Relaxed crystal structures

LiCrVO4 (Imma), relaxed in r2SCAN+U:
{"group": "Imma", "cell": {"a": 5.883, "b": 5.889, "c": 8.125}, "sites": [["Li", "4e", 0, 0.25, 0.6248], ["Cr", "4a", 0, 0, 0], ["V", "4c", 0.25, 0.25, 0.25], ["O", "8h", 0, 0.0271, 0.243], ["O", "8i", 0.2277, 0.25, 0.0186]]}

MnB2O4 (P21/c), relaxed in r2SCAN+U:
{"group": "P2_1/c", "cell": {"a": 7.121, "b": 7.468, "c": 8.79, "beta": 94.13}, "sites": [["Mn", "4e", 0.0003, 0.2141, 0.3754], ["Mn", "4e", 0.4705, 0.7425, 0.6426], ["B", "4e", 0.1824, 0.0679, 0.1378], ["B", "4e", 0.2055, 0.5637, 0.3684], ["B", "4e", 0.302, 0.1005, 0.6199], ["B", "4e", 0.3119, 0.5977, 0.8838], ["O", "4e", 0.0097, 0.5044, 0.3289], ["O", "4e", 0.1685, 0.2481, 0.5813], ["O", "4e", 0.2217, 0.7481, 0.3067], ["O", "4e", 0.2315, 0.559, 0.0316], ["O", "4e", 0.2603, 0.5587, 0.5309], ["O", "4e", 0.297, 0.0618, 0.2858], ["O", "4e", 0.3226, 0.0575, 0.7835], ["O", "4e", 0.4891, 0.1568, 0.5791]]}

CaB2O4 (P21/c), relaxed in r2SCAN+U:
{"group": "P2_1/c", "cell": {"a": 7.362, "b": 7.612, "c": 8.968, "beta": 92.31}, "sites": [["Ca", "4e", 0.0125, 0.2146, 0.3731], ["Ca", "4e", 0.4652, 0.7487, 0.6498], ["B", "4e", 0.1829, 0.0671, 0.1373], ["B", "4e", 0.1972, 0.5707, 0.3703], ["B", "4e", 0.3061, 0.0998, 0.625], ["B", "4e", 0.3096, 0.5953, 0.8845], ["O", "4e", 0.0081, 0.5155, 0.3308], ["O", "4e", 0.184, 0.2492, 0.5907], ["O", "4e", 0.2155, 0.7538, 0.3171], ["O", "4e", 0.2375, 0.551, 0.0315], ["O", "4e", 0.2491, 0.5598, 0.5292], ["O", "4e", 0.2918, 0.0547, 0.2818], ["O", "4e", 0.3133, 0.0475, 0.7841], ["O", "4e", 0.4941, 0.1512, 0.5911]]}
